Relaxed structures: Co3N

In Co3N, one Co atom in 18 was replaced by Al or Ge. All runs used one cell of 24 atoms, in which the atoms and the lattice relaxed.

Co3N (P6322), spin-polarized, relaxed in r2SCAN:
{"group": "P6_322", "cell": {"a": 4.534, "c": 4.276}, "sites": [["Co", "6g", 0, 0.3244, 0.5], ["N", "2d", "1/3", "2/3", 0.75]]}

Al substituting for Co in Co3N (P6322), 1 in 18, spin-polarized, relaxed in r2SCAN:
24
Lattice="2.2766 3.9595 -4.2919 2.2616 -3.9539 -4.2951 -4.5441 -0.0101 -4.2967" pbc="T T T"
Co -0.72 -1.292 -8.557
Co 1.459 -0.014 -8.616
Co -0.754 1.305 -8.601
N 2.271 -1.296 -7.56
N -2.304 -1.334 -7.518
N 0.071 2.603 -7.514
Co -1.505 -2.659 -6.477
Co 3.053 0 -6.467
Co 0.761 1.265 -6.454
Co 0.759 -1.281 -6.415
Co -1.531 -0.003 -6.438
Co -1.474 2.656 -6.418
N 2.254 1.297 -5.38
N -2.254 1.354 -5.383
N -0.017 -2.628 -5.348
Co 1.524 -2.636 -4.308
Co -0.721 -1.252 -4.293
Al -3.199 -0.012 -4.289
Co 1.497 -0.004 -4.29
Co -0.76 1.288 -4.27
Co 1.537 2.613 -4.289
Co 0.74 1.272 -2.162
Co 0.766 -1.297 -2.096
Co -1.514 0.01 -2.135

Al substituting for Co in Co3N (P6322), 1 in 18, spin-polarized, relaxed in PBEsol:
24
Lattice="2.2357 3.9353 -4.2959 2.231 -3.8827 -4.2504 -4.4608 0.0223 -4.27" pbc="T T T"
Co 1.463 0.067 -8.554
Co -0.742 -1.218 -8.534
Co -0.712 1.324 -8.544
N -2.262 -1.256 -7.457
N 2.221 -1.236 -7.497
N 0.093 2.562 -7.429
Co -1.476 -2.597 -6.444
Co 0.728 -1.234 -6.405
Co -1.481 0.011 -6.375
Co 3.031 0.029 -6.416
Co 0.732 1.261 -6.381
Co -1.44 2.707 -6.41
N -2.192 1.425 -5.419
N -0.005 -2.563 -5.325
N 2.238 1.293 -5.332
Co 1.502 -2.594 -4.264
Co -0.728 -1.235 -4.266
Al -3.109 0.017 -4.285
Co 1.443 0.022 -4.251
Co -0.758 1.294 -4.273
Co 1.502 2.634 -4.298
Co -1.444 0.042 -2.158
Co 0.729 1.314 -2.175
Co 0.728 -1.281 -2.081

Ge substituting for Co in Co3N (P6322), 1 in 18, spin-polarized, relaxed in r2SCAN (doubtful):
24
Lattice="2.3072 4.1432 -4.2412 2.3102 -4.0426 -4.1536 -4.6101 0.0532 -4.1933" pbc="T T T"
Co -0.705 -1.192 -8.374
Co 1.57 0.095 -8.394
Co -0.619 1.394 -8.397
N 2.317 -1.301 -7.372
N -2.294 -1.241 -7.257
N 0.198 2.64 -7.238
Co -1.5 -2.682 -6.397
Co -1.382 2.925 -6.387
Co 0.763 -1.248 -6.271
Co 3.11 0.031 -6.324
Co -1.536 0.139 -6.267
Co 0.839 1.258 -6.278
N -2.165 1.657 -5.406
N -0.081 -2.651 -5.274
N 2.374 1.357 -5.216
Co 1.4 -2.486 -4.174
Co -0.786 -1.21 -4.209
Co 1.503 -0.013 -4.184
Ge -3.808 0.099 -4.216
Co -0.81 1.356 -4.192
Co 1.483 2.613 -4.24
Co -1.457 0.048 -2.115
Co 0.779 1.366 -2.101
Co 0.881 -1.339 -1.891

Ge substituting for Co in Co3N (P6322), 1 in 18, spin-polarized, relaxed in PBEsol:
24
Lattice="2.2176 4.0616 -4.3301 2.2156 -3.8953 -4.1772 -4.4535 0.0816 -4.2645" pbc="T T T"
Co -0.746 -1.071 -8.506
Co 1.46 0.201 -8.523
Co -0.69 1.447 -8.5
N 2.16 -1.15 -7.467
N -2.271 -1.161 -7.4
N 0.206 2.604 -7.358
Co -1.431 -2.56 -6.48
Co -1.362 2.929 -6.472
Co 0.689 -1.178 -6.366
Co 3.019 0.096 -6.39
Co -1.554 0.101 -6.278
Co 0.707 1.285 -6.308
N -2.155 1.678 -5.541
N -0.011 -2.543 -5.296
N 2.238 1.328 -5.281
Co -0.73 -1.197 -4.25
Ge -3.288 0.068 -4.335
Co -0.865 1.365 -4.26
Co 1.454 2.695 -4.315
Co 1.476 -2.548 -4.223
Co 1.43 0.076 -4.187
Co -1.395 0.052 -2.154
Co 0.718 1.422 -2.205
Co 0.729 -1.338 -2.008
